Relaxed surfaces of KSbNi2Ge2Al2O12 (P-1)

Miller indices refer to the conventional cell with roughly a = 5.4 Å, b = 5.4 Å, c = 10.4 Å, alpha = 94.6°, beta = 94.6°, gamma = 120.3°. A slab's termination, or an adsorbate's site, needn't be the most stable one. Unless it was free, the lattice is the bulk crystal's, which may come from another functional.

A (010) slab (12 Al, 12 Ge, 6 K, 12 Ni, 72 O and 6 Sb atoms), relaxed in r2SCAN+U with the first 46 atoms held:
120
Lattice="10.4168 0 0 0.8703 10.8041 0 0 0 29.4671" pbc="T T F"
O 8.561 2.02 12.164
O 8.996 7.423 12.164
K 10.418 4.092 12.416
K 10.853 9.495 12.416
O 1.422 0.762 12.667
O 1.858 6.164 12.667
O 4.114 3.667 13.15
O 4.55 9.069 13.15
Ni 5.207 5.392 13.173
Ni 5.642 10.795 13.173
O 5.984 1.763 13.395
O 6.419 7.165 13.395
Ge 7.794 1.598 13.642
Ge 8.229 7 13.642
O 8.556 5.368 14.065
O 8.992 10.77 14.065
Al 1.806 1.241 14.285
Al 2.241 6.643 14.285
O 3.592 1.132 14.544
O 4.027 6.534 14.544
O 1.312 2.879 14.567
O 1.747 8.281 14.567
Sb 4.775 2.783 14.734
Sb 5.21 8.185 14.734
O 8.238 2.687 14.9
O 5.958 4.434 14.923
O 8.673 8.089 14.9
O 6.393 9.836 14.923
Al 7.744 4.325 15.182
Al 8.179 9.727 15.182
O 0.993 0.198 15.402
O 1.428 5.6 15.402
Ge 1.756 3.968 15.825
Ge 2.191 9.37 15.825
O 3.566 3.803 16.072
O 4.001 9.205 16.072
Ni 4.342 0.173 16.294
O 5.435 1.899 16.317
Ni 4.777 5.575 16.294
O 5.87 7.301 16.317
O 8.127 4.803 16.8
O 8.562 10.205 16.8
K 9.549 1.473 17.051
K 9.984 6.875 17.051
O 0.989 3.545 17.303
O 1.424 8.947 17.303
K 1.58 0.952 7.382
O 2.929 9.128 7.94
O 2.555 3.343 7.967
Ni 4.403 8.099 8.116
Ni 4.309 2.814 8.231
O 4.123 0.981 8.506
O 4.601 6.33 8.46
O 6.727 4.559 8.685
O 7.21 10.033 8.669
O 8.648 2.573 9.507
O 9.084 7.985 9.505
Al 2.444 3.951 9.572
Al 2.878 9.38 9.647
Sb 5.021 0.048 9.866
Ge 7.873 4.036 9.91
Sb 5.464 5.478 9.888
O 1.958 5.557 9.937
O 4.705 9.216 9.944
Ge 8.319 9.449 9.896
O 1.507 0.194 9.971
O 4.28 3.846 9.967
O 6.271 1.502 10.425
O 9.063 5.182 10.372
O 6.723 6.901 10.44
O 9.509 10.592 10.378
Al 8.054 1.387 10.61
Al 8.508 6.792 10.603
O 1.824 2.881 10.812
O 2.248 8.253 10.804
Ge 2.13 1.237 11.182
Ge 2.542 6.596 11.154
O 6.509 4.291 11.275
O 6.938 9.691 11.254
O 4.379 6.332 11.449
O 3.948 0.92 11.451
Ni 5.584 8.15 11.549
Ni 5.155 2.749 11.558
Ni 4.394 2.817 17.909
Ni 4.836 8.219 17.917
O 5.601 4.646 18.016
O 6.041 10.038 18.018
O 3.04 1.275 18.191
O 3.481 6.679 18.213
Ge 7.419 4.329 18.285
Ge 7.877 9.774 18.313
O 7.726 2.685 18.655
O 8.172 8.117 18.664
Al 1.495 4.179 18.857
Al 1.911 9.578 18.864
O 3.278 4.064 19.042
O 3.696 9.469 19.027
O 0.486 0.384 19.095
O 0.91 5.778 19.089
O 7.591 0.009 19.53
O 5.269 1.719 19.499
O 8.04 5.371 19.497
O 5.714 7.154 19.523
Sb 4.085 0.087 19.578
Ge 1.676 1.53 19.557
Sb 4.528 5.518 19.601
Ge 2.101 6.921 19.571
Al 7.541 6.99 19.821
Al 7.104 1.615 19.895
O 0.901 2.993 19.96
O 1.334 8.385 19.962
O 2.822 1.008 20.781
O 3.209 6.338 20.798
O 5.424 4.584 20.962
O 5.819 10.04 21.007
Ni 5.238 2.751 21.235
Ni 6.013 8.271 21.35
O 6.991 2.222 21.501
O 7.488 7.242 21.528
K 7.966 4.612 22.085

A (11-2) slab (20 Al, 20 Ge, 10 K, 20 Ni, 120 O and 10 Sb atoms), relaxed in r2SCAN+U with the first 88 atoms held:
200
Lattice="14.4267 0 0 -2.151 14.2562 0 0 0 29.2863" pbc="T T F"
Ni 8.897 0.539 12.124
Sb 10.979 2.968 12.106
Ni 13.061 5.396 12.089
K 6.835 6.532 12.106
Ni 0.608 7.667 12.124
Sb 2.69 10.096 12.106
Ni 4.772 12.524 12.089
K -1.454 13.66 12.106
Ge 1.158 3.143 12.853
Al 3.167 5.545 12.874
Ge 7.296 10.271 12.853
Al 9.305 12.674 12.874
O 4.142 0.11 13.032
O 6.653 3.028 13.038
O 10.28 7.238 13.032
O 12.791 10.156 13.038
O 2.68 3.9 13.124
O 8.818 11.028 13.124
O 9.437 2.276 13.249
O 1.148 9.404 13.249
O 11.432 4.619 13.274
O 3.143 11.747 13.274
O 12.093 2.023 13.369
O -0.796 6.879 13.381
O 3.804 9.152 13.369
O 5.342 14.007 13.381
O -0.135 4.284 13.476
O 1.86 6.627 13.5
O 6.003 11.412 13.476
O 7.998 13.755 13.5
O 8.617 5.003 13.626
O 0.328 12.131 13.626
O 1.017 1.665 13.717
O 4.645 5.874 13.711
O 7.155 8.793 13.717
O 10.782 13.002 13.711
Al 8.131 3.357 13.876
Ge 10.139 5.76 13.896
Al -0.158 10.485 13.876
Ge 1.85 12.888 13.896
Ni 10.689 1.236 14.626
K 4.463 2.371 14.643
Sb 0.318 5.935 14.643
Ni 2.4 8.364 14.626
K 10.6 9.499 14.643
Sb 6.456 13.063 14.643
Ni 12.663 3.507 14.66
Ni 4.374 10.635 14.66
Al 0.795 1.385 15.411
Ge 4.924 6.11 15.39
Al 6.932 8.513 15.411
Ge 11.062 13.238 15.39
O 7.908 3.077 15.569
O 10.418 5.996 15.575
O -0.381 10.206 15.569
O 2.13 13.124 15.575
O 6.446 6.867 15.661
O -1.843 13.995 15.661
O 9.06 0.458 15.81
O 13.203 5.244 15.786
O 0.771 7.586 15.81
O 4.914 12.372 15.786
O 11.259 2.719 15.917
O 1.432 4.991 15.906
O 2.97 9.847 15.917
O 7.57 12.119 15.906
O 11.92 0.124 16.013
O 13.915 2.466 16.037
O 3.631 7.252 16.013
O 5.626 9.594 16.037
O 6.245 0.843 16.162
O 2.272 1.714 16.248
O 12.383 7.971 16.162
O 8.41 8.842 16.248
O 4.783 4.632 16.254
O 10.921 11.76 16.254
Ge 7.767 1.6 16.433
Al 11.896 6.325 16.412
Ge -0.522 8.728 16.433
Al 3.608 13.453 16.412
Sb 12.373 1.775 17.18
Ni 0.028 4.203 17.163
K 8.228 5.339 17.18
Ni 2.002 6.474 17.197
Sb 4.084 8.903 17.18
Ni 6.166 11.331 17.163
K -0.061 12.467 17.18
Ni 8.14 13.602 17.197
O 0.864 5.508 7.447
O 7.002 12.636 7.447
O 12.51 5.728 8.195
O 4.221 12.856 8.195
Ge -0.412 4.845 8.415
Ge 5.726 11.973 8.415
O 8.365 1.119 8.462
Al 1.212 6.885 8.47
O 0.076 8.247 8.462
Al 7.35 14.013 8.47
O 11.16 0.033 8.726
O -0.394 3.177 8.722
O 2.871 7.161 8.726
O 5.744 10.305 8.722
O 5.384 1.358 8.816
O 11.522 8.486 8.816
K 3.082 2.543 9.132
K 9.219 9.671 9.132
Sb 6.719 0.223 9.316
Sb 12.857 7.351 9.316
Ni 8.559 2.66 9.778
Ni 0.27 9.788 9.778
O 0.055 6.049 9.867
O 6.193 13.177 9.867
Ni 10.028 5.544 10.111
Ni 1.74 12.672 10.11
O 7.055 3.869 10.217
O -1.234 10.997 10.217
Ge 11.78 0.192 10.326
Ge 3.492 7.32 10.326
O 13.324 0.939 10.433
Al 13.797 2.601 10.362
O 9.17 7.113 10.4
O 5.035 8.067 10.433
Al 5.508 9.729 10.362
O 0.882 14.241 10.4
O 9.82 3.818 10.789
O 11.792 6.472 10.843
O 1.531 10.946 10.789
O 3.504 13.6 10.843
O 7.503 1.358 10.931
O -0.786 8.486 10.931
O 10.522 1.274 11.08
O 12.571 3.644 11.12
O 2.233 8.402 11.08
O 4.282 10.772 11.12
O 0.884 2.878 11.173
O 3.407 5.834 11.184
O 7.022 10.006 11.173
O 9.545 12.962 11.184
O 4.694 2.262 11.35
O 10.832 9.39 11.35
Al 4.34 0.565 11.383
Ge 6.338 2.796 11.355
Al 10.478 7.693 11.383
Ge 12.476 9.924 11.355
Ge 2.587 1.947 17.932
O 4.231 2.48 17.936
Al 4.585 4.178 17.903
Ge 8.725 9.075 17.932
O 10.369 9.608 17.936
Al 10.723 11.306 17.903
O 8.041 1.865 18.114
O 11.656 6.036 18.103
O -0.248 8.993 18.114
O 3.367 13.164 18.103
O 10.781 1.098 18.166
O 12.83 3.468 18.206
O 2.492 8.226 18.166
O 4.541 10.596 18.206
O 1.422 3.384 18.355
O 3.271 5.398 18.444
O 7.56 10.512 18.355
O 9.409 12.526 18.444
O 13.532 0.925 18.497
O 5.243 8.053 18.497
Al 9.555 2.141 18.924
O 10.028 3.804 18.853
O 5.893 4.757 18.886
Al 1.266 9.269 18.924
O 1.739 10.932 18.853
O 12.031 11.885 18.886
Ge 11.571 4.55 18.96
Ge 3.283 11.678 18.961
O 1.87 0.873 19.069
O 8.008 8.002 19.069
Ni 5.035 6.327 19.176
Ni 11.173 13.455 19.176
O 0.582 5.821 19.42
O 6.72 12.949 19.42
Ni 0.367 2.082 19.508
Ni 6.504 9.21 19.508
Sb 2.206 4.52 19.971
Sb 8.344 11.648 19.971
K 5.844 2.199 20.155
K 11.982 9.328 20.154
O 3.541 3.384 20.471
O 9.679 10.513 20.471
O 9.319 1.565 20.564
O 12.192 4.709 20.56
O 1.03 8.693 20.564
O 3.904 11.837 20.56
O 0.56 3.623 20.824
Al -0.576 4.986 20.816
O 6.698 10.751 20.824
Al 5.562 12.114 20.816
Ge 1.048 7.025 20.871
Ge 7.186 14.153 20.871
O 2.553 6.142 21.091
O 8.691 13.27 21.092
O -0.228 6.362 21.839
O 5.91 13.49 21.839

A (1-21) slab (16 Al, 16 Ge, 8 K, 16 Ni, 96 O and 8 Sb atoms), relaxed in r2SCAN+U with the first 80 atoms held:
160
Lattice="9.3558 0 0 -2.9321 20.8996 0 0 0 25.1658" pbc="T T F"
O 3.62 8.828 10.448
O -2.524 19.277 10.448
O 8.587 4.228 10.51
O 5.424 4.26 10.547
O 7.454 8.817 10.452
O -0.72 14.709 10.547
O 2.443 14.678 10.51
O 1.31 19.266 10.452
O 2.487 4.386 10.577
O 5.699 14.836 10.577
Al 5.452 2.477 10.849
Al -0.692 12.927 10.849
Ge 8.576 2.428 10.856
Ge 2.432 12.877 10.856
O 0.863 8.924 11.063
O 4.075 19.373 11.063
K 2.332 0.243 11.249
Ni 0.867 5.46 11.204
Sb 3.938 5.468 11.249
K 5.544 10.693 11.249
Sb -2.206 15.918 11.249
Ni 4.079 15.91 11.204
Ni 7.008 5.475 11.294
Ni 0.865 15.925 11.294
O 7.012 2.012 11.434
O 0.868 12.462 11.434
Ge -0.7 8.508 11.641
Al 2.424 8.458 11.649
Al 5.636 18.908 11.649
Ge 2.512 18.958 11.641
O 5.388 6.549 11.921
O -0.756 16.999 11.921
O 0.421 2.119 12.045
O 4.256 2.108 12.049
O -0.712 6.707 11.987
O 2.451 6.676 11.95
O 3.633 12.569 12.045
O 7.468 12.558 12.049
O 5.663 17.126 11.95
O 2.5 17.157 11.987
O -1.073 9.313 13.116
O 2.762 9.302 13.121
O 2.139 19.763 13.116
O 5.974 19.752 13.121
O 0.732 4.745 13.216
O 3.895 4.714 13.179
O 7.151 4.872 13.245
O 3.944 15.195 13.216
O 7.107 15.164 13.179
O 1.007 15.322 13.245
Ge 3.883 2.913 13.525
Al 0.76 2.963 13.517
Al 3.971 13.413 13.517
Ge 7.095 13.363 13.525
O 5.527 9.409 13.732
O -0.617 19.859 13.732
K 6.995 0.729 13.917
Ni 5.531 5.946 13.872
Sb -0.754 5.954 13.917
K 0.851 11.178 13.917
Ni -0.613 16.396 13.872
Sb 2.457 16.403 13.917
Ni 2.316 5.961 13.962
Ni 5.528 16.411 13.962
O 2.32 2.498 14.102
O 5.532 12.947 14.102
Al 7.087 8.944 14.317
Ge 3.963 8.994 14.31
Ge -2.18 19.444 14.31
Al 0.943 19.394 14.317
O 0.696 7.035 14.589
O 7.115 7.162 14.619
O 3.908 17.485 14.589
O 0.971 17.612 14.619
O 5.085 2.605 14.713
O 8.919 2.594 14.718
O 3.952 7.193 14.655
O 2.775 13.044 14.718
O -1.059 13.055 14.713
O -2.192 17.643 14.655
O 0.596 4.455 7.672
O 7.198 4.495 7.698
O 1.054 14.945 7.698
O 3.807 14.905 7.672
O 8.218 7.501 7.764
O 2.693 7.726 7.792
O 2.074 17.951 7.764
O 5.905 18.176 7.792
O 3.789 4.333 7.884
O 7 14.783 7.884
K 0.761 9.364 8.348
K 3.973 19.814 8.348
Al 0.443 2.886 8.371
Sb 8.518 5.67 8.423
Ni 2.312 5.813 8.37
O 5.497 8.571 8.376
Al 3.654 13.335 8.371
Sb 2.374 16.12 8.423
Ni 5.524 16.263 8.37
O -0.647 19.021 8.376
O 1.967 2.152 8.603
Ni 5.574 5.084 8.61
O 5.179 12.602 8.603
Ni -0.57 15.534 8.61
Ge 3.949 8.052 8.924
Ge -2.195 18.502 8.924
Ge 3.358 3.076 8.97
Al 6.995 7.976 8.985
Ge 6.57 13.526 8.97
Al 0.851 18.426 8.985
O 8.746 1.819 9.211
O 2.602 12.269 9.211
O 4.604 1.962 9.406
O 0.689 6.346 9.446
O 4.053 6.294 9.446
O -1.54 12.412 9.406
O -2.091 16.744 9.446
O 3.901 16.796 9.445
O 6.925 6.279 9.538
O 0.781 16.729 9.538
O 5.614 5.143 15.628
O -0.53 15.592 15.628
O 2.495 5.075 15.72
O 8.486 5.127 15.72
O 5.706 15.525 15.72
O 2.342 15.577 15.72
O 7.935 9.459 15.76
O 1.791 19.909 15.76
O 3.793 9.602 15.955
O -2.351 20.052 15.955
Al 5.544 3.445 16.181
Ge 8.59 3.37 16.241
Ge -0.175 8.345 16.196
Ge 2.446 13.819 16.241
Al -0.6 13.895 16.181
Ge 3.037 18.795 16.196
Ni 6.965 6.337 16.556
O 1.216 9.27 16.563
Ni 0.822 16.787 16.556
O 4.428 19.719 16.563
Sb 4.021 5.751 16.743
Sb -2.123 16.201 16.743
K 2.422 2.057 16.818
O 7.042 2.85 16.79
Ni 0.871 5.608 16.796
Al 2.741 8.536 16.795
K 5.634 12.507 16.818
O 0.898 13.3 16.79
Ni 4.083 16.058 16.796
Al 5.953 18.986 16.795
O -0.605 7.088 17.281
O 2.606 17.538 17.281
O 0.49 3.695 17.374
O 4.321 3.92 17.402
O 3.702 14.145 17.374
O -1.823 14.37 17.402
O 5.341 6.926 17.468
O 2.588 6.966 17.494
O -0.803 17.376 17.468
O 5.8 17.416 17.494

A (1-20) slab (8 Al, 8 Ge, 4 K, 8 Ni, 48 O and 4 Sb atoms), relaxed in r2SCAN+U with the first 28 atoms held:
80
Lattice="9.3558 0 0 -1.4518 10.3151 0 0 0 26.1863" pbc="T T F"
O 7.012 1.55 11.12
O 0.421 1.496 11.738
O 4.256 1.484 11.739
Ni 0.867 4.941 11.789
Sb 3.938 4.937 11.835
Ni 7.008 4.932 11.88
O 3.62 8.389 11.93
O 7.454 8.377 11.932
O 0.863 8.323 12.549
O 5.388 5.808 12.764
O 2.451 5.922 12.825
O -0.712 5.943 12.869
Al 2.424 7.722 12.994
Ge -0.7 7.772 13
K 5.544 9.984 13.186
Al 0.76 1.93 13.378
Ge 3.883 1.88 13.372
O 0.732 3.73 13.547
O 3.895 3.709 13.504
O 7.151 3.845 13.609
O 2.32 1.329 13.823
O 5.085 1.275 14.441
O 8.919 1.263 14.442
Ni 5.531 4.72 14.493
Sb 8.601 4.716 14.538
Ni 2.316 4.711 14.583
O -1.073 8.168 14.633
O 2.762 8.156 14.635
O 0.664 4.89 8.108
O 7.262 4.942 8.138
K 6.7 0.416 8.154
O 3.901 4.698 8.224
O 2.087 2.414 8.315
Al 0.575 3.192 8.412
O 8.792 2.038 8.993
Ge 3.453 3.221 9.012
O 8.248 7.826 8.992
O 2.752 8.059 9.038
O 4.739 2.035 9.143
Sb -0.776 5.892 9.149
Ni 2.37 6.016 9.078
Ni 5.623 5.244 9.172
O 5.515 8.659 9.817
O 0.774 6.231 10.299
O 4.05 6.193 10.29
Al 7.034 7.941 10.31
Ge 3.949 8.016 10.276
O 6.965 6.162 10.376
K 0.89 9.874 10.354
O 2.701 3.886 10.662
Al 5.453 2.195 10.752
Ge 8.56 2.247 10.756
O 8.685 4.025 10.817
O 5.451 3.968 10.853
O 5.515 8.077 15.319
O 3.899 5.614 15.447
O 7.097 5.701 15.48
O 0.529 5.737 15.656
Ge 3.965 7.391 15.666
Al 7.09 7.494 15.701
O 2.43 3.418 16.029
O 8.49 3.445 16.038
O 5.581 3.471 15.972
Ge 8.593 1.607 16.12
Al 5.519 1.686 16.087
O 7.034 0.991 16.514
K 0.886 10.15 16.532
Sb 3.962 3.748 17.207
Ni 6.921 4.392 17.182
O 7.909 7.61 17.23
O 0.493 1.631 17.29
Ni 0.828 3.635 17.265
O 4.26 1.817 17.351
Ge -0.237 6.406 17.419
O 3.66 7.534 17.378
O 8.657 4.892 18.11
Al 2.622 6.415 18.116
O 5.273 4.719 18.191
O 1.096 7.157 18.213
O 2.516 4.694 18.262
